Relaxed surfaces of Ti7Te (Fm-3m)

Miller indices refer to the conventional cell with roughly a = 8.1 Å. A slab's termination, or an adsorbate's site, needn't be the most stable one. Unless it was free, the lattice is the bulk crystal's, which may come from another functional.

A (100) slab (3 Te and 21 Ti atoms), relaxed in PBEsol with the first 8 atoms held:
24
Lattice="5.7529 0 0 0 5.7529 0 0 0 24.8698" pbc="T T F"
Te 0 0 11.418
Ti 2.876 0 11.418
Ti 0 2.876 11.418
Ti 2.876 2.876 11.418
Ti 1.438 1.438 13.452
Ti 4.315 1.438 13.452
Ti 1.438 4.315 13.452
Ti 4.315 4.315 13.452
Te 2.876 2.876 7.308
Ti 0 0 7.493
Ti 2.876 0 7.491
Ti 0 2.876 7.491
Ti 1.435 1.435 9.378
Ti 4.318 1.435 9.378
Ti 1.435 4.318 9.378
Ti 4.318 4.318 9.378
Te 2.876 2.876 15.442
Ti 2.876 0 15.488
Ti 0 2.876 15.488
Ti 0 0 15.647
Ti 1.452 1.452 17.384
Ti 4.301 1.452 17.384
Ti 1.452 4.301 17.384
Ti 4.301 4.301 17.384

A (111) slab (3 Te and 21 Ti atoms), relaxed in PBEsol with the first 8 atoms held:
24
Lattice="5.7529 0 0 -2.8764 4.9821 0 0 0 26.443" pbc="T T F"
Ti 0 1.661 12.047
Te 2.876 1.661 12.047
Ti -1.438 4.152 12.047
Ti 1.438 4.152 12.047
Ti 1.438 0.83 14.396
Ti 4.315 0.83 14.396
Ti 0 3.321 14.396
Ti 2.876 3.321 14.396
Te 0 3.321 7.147
Ti 1.436 0.829 7.529
Ti 4.317 0.829 7.529
Ti 2.876 3.324 7.529
Ti 0 0 9.621
Ti -1.428 2.497 9.686
Ti 1.428 2.497 9.686
Ti 0 4.97 9.686
Te 0 0 16.686
Ti 2.876 0.023 16.819
Ti 1.458 2.48 16.819
Ti 4.295 2.48 16.819
Ti 0 1.609 19.016
Ti -1.483 4.178 19.016
Ti 1.483 4.178 19.016
Ti 2.876 1.661 19.148

A (311) slab (5 Te and 35 Ti atoms), relaxed in PBEsol with the first 12 atoms held:
40
Lattice="5.7529 0 0 -2.8764 9.5401 0 0 0 26.9652" pbc="T T F"
Ti 0 0.867 12.256
Ti 2.876 0.867 12.256
Ti -1.438 5.637 12.256
Ti 1.438 5.637 12.256
Te 0 3.469 13.483
Ti 2.876 3.469 13.483
Ti -1.438 8.239 13.483
Ti 1.438 8.239 13.483
Ti 1.438 1.301 14.709
Ti 4.315 1.301 14.709
Ti 0 6.071 14.709
Ti 2.876 6.071 14.709
Ti 2.876 9.405 7.459
Ti 0 9.528 7.648
Ti 0 2.488 8.636
Te 2.876 2.658 8.593
Ti -1.498 7.44 8.553
Ti 1.498 7.44 8.553
Ti 2.876 5.233 9.838
Ti 1.431 0.468 9.864
Ti 4.322 0.468 9.864
Ti 0 5.194 9.874
Ti 0 7.782 10.897
Ti 1.424 3.034 11.035
Ti 4.329 3.034 11.035
Te 2.876 7.811 11.039
Te 0 8.677 15.904
Ti 2.876 8.675 15.91
Ti 1.443 3.926 15.972
Ti 4.31 3.926 15.972
Ti -1.456 6.511 17.047
Ti 1.456 6.511 17.047
Ti 2.876 1.793 17.131
Ti 0 1.695 17.166
Ti -1.448 9.165 18.241
Ti 1.448 9.165 18.241
Ti 0 4.173 18.296
Te 2.876 4.458 18.563
Ti 1.403 2.116 19.368
Ti 4.349 2.116 19.368

A (331) slab (6 Te and 42 Ti atoms), relaxed in PBEsol with the first 20 atoms held:
48
Lattice="5.7529 0 0 2.8764 12.5381 0 0 0 25.8989" pbc="T T F"
Ti 1.438 2.97 11.083
Ti 4.315 2.97 11.083
Ti 2.876 9.239 11.083
Ti 5.753 9.239 11.083
Ti 2.876 5.279 12.016
Te 5.753 5.279 12.016
Ti 4.315 11.548 12.016
Ti 7.191 11.548 12.016
Ti 2.876 1.32 12.949
Ti 5.753 1.32 12.949
Ti 4.315 7.589 12.949
Ti 7.191 7.589 12.949
Ti 1.438 3.629 13.883
Ti 4.315 3.629 13.883
Te 2.876 9.899 13.883
Ti 5.753 9.899 13.883
Ti 2.876 5.939 14.816
Ti 5.753 5.939 14.816
Ti 4.315 12.208 14.816
Ti 7.191 12.208 14.816
Ti 5.753 0.054 7.476
Ti 5.753 12.485 7.569
Ti 1.441 2.189 8.348
Ti 4.312 2.189 8.348
Te 2.876 8.579 8.251
Ti 5.753 8.609 8.45
Ti 2.876 4.605 9.205
Ti 5.753 4.685 9.277
Ti 4.324 10.919 9.265
Ti 7.182 10.919 9.265
Te 2.876 0.67 10.238
Ti 5.753 0.65 10.165
Ti 4.337 6.967 10.202
Ti 7.169 6.967 10.202
Ti 5.753 1.918 15.655
Ti 4.325 8.206 15.748
Ti 7.181 8.206 15.748
Te 2.876 1.973 15.871
Ti 1.454 4.409 16.548
Ti 4.299 4.409 16.548
Ti 2.876 10.536 16.583
Ti 5.753 10.566 16.709
Ti 2.876 6.722 17.449
Ti 1.415 0.047 17.551
Ti 4.337 0.047 17.551
Te 5.753 6.596 17.814
Ti 4.298 9.13 18.33
Ti 7.207 9.13 18.33

A (211) slab (7 Te and 49 Ti atoms), relaxed in PBEsol with the first 24 atoms held:
56
Lattice="5.7529 0 0 0 14.0916 0 0 0 27.1554" pbc="T T F"
Ti 1.438 2.349 11.502
Ti 4.315 2.349 11.502
Ti 1.438 9.394 11.502
Ti 4.315 9.394 11.502
Ti 0 0 12.332
Ti 2.876 0 12.332
Ti 0 7.046 12.332
Te 2.876 7.046 12.332
Ti 1.438 4.697 13.163
Ti 4.315 4.697 13.163
Ti 1.438 11.743 13.163
Ti 4.315 11.743 13.163
Te 0 2.349 13.993
Ti 2.876 2.349 13.993
Ti 0 9.394 13.993
Ti 2.876 9.394 13.993
Ti 1.438 0 14.823
Ti 4.315 0 14.823
Ti 1.438 7.046 14.823
Ti 4.315 7.046 14.823
Ti 0 4.697 15.654
Ti 2.876 4.697 15.654
Ti 0 11.743 15.654
Te 2.876 11.743 15.654
Ti 0 13.923 7.434
Ti 2.876 13.976 7.66
Ti 1.358 11.802 8.186
Ti 4.395 11.802 8.186
Te 2.876 2.386 9.02
Ti 0 2.24 9.074
Ti 2.876 9.286 9.061
Ti 0 9.423 9.108
Ti 1.431 0.019 9.912
Ti 4.322 0.019 9.912
Ti 1.48 7.094 9.877
Ti 4.273 7.094 9.877
Ti 2.876 11.704 10.519
Ti 0 4.713 10.735
Ti 2.876 4.719 10.677
Te 0 11.754 10.702
Ti 1.422 9.399 16.375
Ti 4.331 9.399 16.375
Ti 1.447 2.343 16.501
Ti 4.306 2.343 16.501
Ti 2.876 6.951 17.161
Ti 2.876 0.036 17.308
Ti 0 14.049 17.312
Te 0 7.091 17.471
Ti 1.454 4.636 17.949
Ti 4.299 4.636 17.949
Ti 1.423 11.81 18.033
Ti 4.33 11.81 18.033
Ti 0 2.206 18.805
Te 2.876 2.433 19.169
Ti 1.391 14.065 19.555
Ti 4.362 14.065 19.555

A (221) slab (8 Te and 56 Ti atoms), relaxed in PBEsol with the first 24 atoms held:
64
Lattice="5.7529 0 0 0 17.2587 0 0 0 26.2257" pbc="T T F"
Ti 1.438 7.191 11.418
Ti 4.315 7.191 11.418
Ti 1.438 15.82 11.418
Ti 4.315 15.82 11.418
Ti 0 0.959 12.096
Te 2.876 0.959 12.096
Ti 0 9.588 12.096
Ti 2.876 9.588 12.096
Ti 1.438 3.356 12.774
Ti 4.315 3.356 12.774
Ti 1.438 11.985 12.774
Ti 4.315 11.985 12.774
Te 0 5.753 13.452
Ti 2.876 5.753 13.452
Ti 0 14.382 13.452
Ti 2.876 14.382 13.452
Ti 1.438 8.15 14.13
Ti 4.315 8.15 14.13
Ti 1.438 16.779 14.13
Ti 4.315 16.779 14.13
Ti 0 1.918 14.808
Ti 2.876 1.918 14.808
Ti 0 10.547 14.808
Te 2.876 10.547 14.808
Ti 1.459 1.243 7.591
Ti 4.294 1.243 7.591
Te 0 3.822 7.82
Ti 2.876 3.712 8.175
Ti 1.455 15.137 8.739
Ti 4.298 15.137 8.739
Ti 1.443 6.141 8.862
Ti 4.31 6.141 8.862
Te 2.876 8.651 9.21
Ti 0 17.245 9.356
Ti 2.876 0.018 9.484
Ti 0 8.571 9.579
Ti 1.429 2.435 10.052
Ti 4.324 2.435 10.052
Ti 1.422 10.957 10.215
Ti 4.331 10.957 10.215
Te 0 13.429 10.627
Ti 0 4.799 10.72
Ti 2.876 4.801 10.654
Ti 2.876 13.5 10.841
Ti 1.411 4.249 15.432
Ti 4.342 4.249 15.432
Ti 1.422 12.884 15.625
Ti 4.331 12.884 15.625
Ti 0 6.592 16.128
Te 0 15.313 16.082
Ti 2.876 15.343 16.141
Ti 2.876 6.732 16.21
Ti 1.426 0.442 16.785
Ti 4.327 0.442 16.785
Ti 1.444 9.109 16.757
Ti 4.309 9.109 16.757
Ti 0 2.841 17.355
Ti 0 11.437 17.515
Ti 2.876 11.452 17.493
Te 2.876 2.87 17.558
Ti 1.445 14.095 18.171
Ti 4.308 14.095 18.171
Ti 0 16.375 18.661
Ti 2.876 16.276 18.767

A (221) slab (8 Te and 56 Ti atoms), relaxed in PBEsol with the first 20 atoms held:
64
Lattice="5.7529 0 0 0 17.2587 0 0 0 25.5477" pbc="T T F"
Ti 1.438 6.232 11.418
Ti 4.315 6.232 11.418
Ti 1.438 14.862 11.418
Ti 4.315 14.862 11.418
Ti 0 0 12.096
Ti 2.876 0 12.096
Ti 0 8.629 12.096
Te 2.876 8.629 12.096
Ti 1.438 2.397 12.774
Ti 4.315 2.397 12.774
Ti 1.438 11.026 12.774
Ti 4.315 11.026 12.774
Ti 0 4.794 13.452
Ti 2.876 4.794 13.452
Te 0 13.423 13.452
Ti 2.876 13.423 13.452
Ti 1.438 7.191 14.13
Ti 4.315 7.191 14.13
Ti 1.438 15.82 14.13
Ti 4.315 15.82 14.13
Ti 1.461 0.632 7.487
Ti 4.292 0.632 7.487
Ti 2.876 2.81 7.955
Te 0 11.439 7.978
Ti 0 2.892 8.133
Ti 2.876 11.427 8.245
Ti 1.374 5.371 8.781
Ti 4.379 5.371 8.781
Ti 1.469 13.803 8.856
Ti 4.284 13.803 8.856
Ti 0 7.662 9.292
Te 2.876 16.267 9.342
Ti 2.876 7.768 9.442
Ti 0 16.363 9.507
Ti 1.45 1.464 10.071
Ti 4.303 1.464 10.071
Ti 1.469 10.126 10.132
Ti 4.284 10.126 10.132
Ti 2.876 3.867 10.607
Ti 0 12.484 10.741
Ti 2.876 12.472 10.731
Te 0 3.848 10.773
Ti 0 0.908 14.833
Te 2.876 0.915 14.76
Ti 2.876 9.606 14.838
Ti 0 9.586 14.904
Ti 1.433 3.275 15.493
Ti 4.32 3.275 15.493
Ti 1.439 11.998 15.502
Ti 4.314 11.998 15.502
Ti 2.876 5.737 16.012
Ti 0 14.446 16.08
Ti 2.876 14.425 16.228
Te 0 5.705 16.298
Ti 1.444 8.223 16.68
Ti 4.309 8.223 16.68
Ti 1.438 16.83 16.863
Ti 4.315 16.83 16.863
Ti 2.876 1.939 17.339
Ti 0 1.861 17.442
Ti 0 10.665 17.367
Te 2.876 10.568 17.712
Ti 1.406 13.162 17.956
Ti 4.347 13.162 17.956

A (511) slab (7 Te and 49 Ti atoms), relaxed in PBEsol with the first 24 atoms held:
56
Lattice="5.7529 0 0 -2.8764 14.9464 0 0 0 24.8773" pbc="T T F"
Ti 0 3.875 10.481
Ti 2.876 3.875 10.481
Ti -1.438 11.348 10.481
Ti 1.438 11.348 10.481
Te 0 6.643 11.264
Ti 2.876 6.643 11.264
Ti -1.438 14.116 11.264
Ti 1.438 14.116 11.264
Ti 1.438 1.938 12.047
Ti 4.315 1.938 12.047
Ti 0 9.411 12.047
Ti 2.876 9.411 12.047
Ti 1.438 4.705 12.83
Ti 4.315 4.705 12.83
Te 0 12.179 12.83
Ti 2.876 12.179 12.83
Ti 0 0 13.613
Ti 2.876 0 13.613
Ti -1.438 7.473 13.613
Ti 1.438 7.473 13.613
Ti 0 2.768 14.396
Te 2.876 2.768 14.396
Ti -1.438 10.241 14.396
Ti 1.438 10.241 14.396
Ti 0 7.587 7.5
Ti 1.43 0.305 7.565
Ti 4.323 0.305 7.565
Ti 2.876 7.71 7.614
Te 2.876 10.541 8.114
Ti 0 10.417 8.23
Ti 1.44 3.013 8.31
Ti 4.313 3.013 8.31
Ti 2.876 13.304 8.897
Ti 0 13.392 8.88
Ti 1.437 5.799 8.965
Ti 4.315 5.799 8.965
Ti -1.439 8.596 9.726
Ti 1.439 8.596 9.726
Te 0 1.1 9.787
Ti 2.876 1.129 9.767
Ti 2.876 5.557 15.137
Ti 0 5.485 15.214
Ti -1.452 12.994 15.155
Ti 1.452 12.994 15.155
Ti 1.437 0.807 15.852
Ti 4.316 0.807 15.852
Ti 0 8.19 15.887
Te 2.876 8.374 16.046
Ti 1.424 3.638 16.609
Ti 4.329 3.638 16.609
Ti 0 11.112 16.595
Ti 2.876 11.216 16.647
Ti 1.41 6.285 17.311
Ti 4.343 6.285 17.311
Ti 0 13.682 17.308
Te 2.876 13.946 17.549

A (511) slab (7 Te and 49 Ti atoms), relaxed in PBEsol with the first 24 atoms held:
56
Lattice="5.7529 0 0 -2.8764 14.9464 0 0 0 26.443" pbc="T T F"
Ti 0 1.661 11.264
Ti 2.876 1.661 11.264
Ti -1.438 9.134 11.264
Ti 1.438 9.134 11.264
Te 0 4.429 12.047
Ti 2.876 4.429 12.047
Ti -1.438 11.902 12.047
Ti 1.438 11.902 12.047
Ti 0 7.196 12.83
Ti 2.876 7.196 12.83
Ti -1.438 14.67 12.83
Ti 1.438 14.67 12.83
Ti 1.438 2.491 13.613
Ti 4.315 2.491 13.613
Te 0 9.964 13.613
Ti 2.876 9.964 13.613
Ti 1.438 5.259 14.396
Ti 4.315 5.259 14.396
Ti 0 12.732 14.396
Ti 2.876 12.732 14.396
Ti 0 0.554 15.179
Te 2.876 0.554 15.179
Ti -1.438 8.027 15.179
Ti 1.438 8.027 15.179
Te 2.876 2.691 7.32
Ti 0 2.927 7.612
Ti 2.876 5.446 8.222
Ti 0 5.475 8.281
Te 2.876 8.281 8.849
Ti 1.436 0.952 9.064
Ti 4.316 0.952 9.064
Ti 0 8.348 9.069
Ti 1.462 3.628 9.742
Ti 4.291 3.628 9.742
Ti 2.876 10.976 9.826
Ti 0 11.058 9.844
Te 2.876 13.807 10.425
Ti 1.429 6.376 10.458
Ti 4.324 6.376 10.458
Ti 0 13.886 10.579
Ti -1.456 10.822 15.882
Ti 1.456 10.822 15.882
Ti 2.876 3.316 15.964
Ti 0 3.264 16.115
Te 2.876 6.097 16.647
Ti -1.45 13.557 16.596
Ti 1.45 13.557 16.596
Ti 0 6.065 16.653
Ti 1.451 1.405 17.406
Ti 4.301 1.405 17.406
Ti 2.876 8.821 17.5
Ti 0 8.812 17.622
Ti 1.449 4.237 18.164
Ti 4.304 4.237 18.164
Ti 1.428 6.934 18.851
Ti 4.325 6.934 18.851

A (331) slab (6 Te and 42 Ti atoms), relaxed in PBEsol with the first 16 atoms held:
48
Lattice="5.7529 0 0 2.8764 12.5381 0 0 0 24.9657" pbc="T T F"
Ti 2.876 3.959 11.083
Te 5.753 3.959 11.083
Ti 4.315 10.228 11.083
Ti 7.191 10.228 11.083
Ti 0 0 12.016
Ti 2.876 0 12.016
Ti 1.438 6.269 12.016
Ti 4.315 6.269 12.016
Ti 1.438 2.31 12.949
Ti 4.315 2.31 12.949
Te 2.876 8.579 12.949
Ti 5.753 8.579 12.949
Ti 2.876 4.619 13.883
Ti 5.753 4.619 13.883
Ti 4.315 10.888 13.883
Ti 7.191 10.888 13.883
Te 2.876 7.212 7.289
Ti 1.431 1.162 7.507
Ti 4.322 1.162 7.507
Ti 5.753 7.153 7.549
Ti 2.876 3.28 8.164
Ti 5.753 3.403 8.335
Ti 4.342 9.453 8.422
Ti 7.164 9.453 8.422
Te 5.753 11.861 9.156
Ti 1.406 5.681 9.3
Ti 4.347 5.681 9.3
Ti 2.876 11.923 9.341
Ti 1.446 1.682 10.14
Ti 4.307 1.682 10.14
Ti 5.753 7.937 10.133
Ti 2.876 7.941 10.162
Te 2.876 0.628 14.764
Ti 5.753 0.612 14.839
Ti 4.302 6.875 14.816
Ti 7.204 6.875 14.816
Ti 2.876 9.293 15.662
Ti 1.432 2.904 15.754
Ti 4.321 2.904 15.754
Ti 5.753 9.237 15.814
Ti 2.876 5.294 16.564
Ti 4.315 11.59 16.7
Ti 7.191 11.59 16.7
Te 5.753 5.235 16.833
Ti 2.876 1.357 17.433
Ti 4.262 7.774 17.377
Ti 7.244 7.774 17.377
Ti 5.753 1.264 17.53
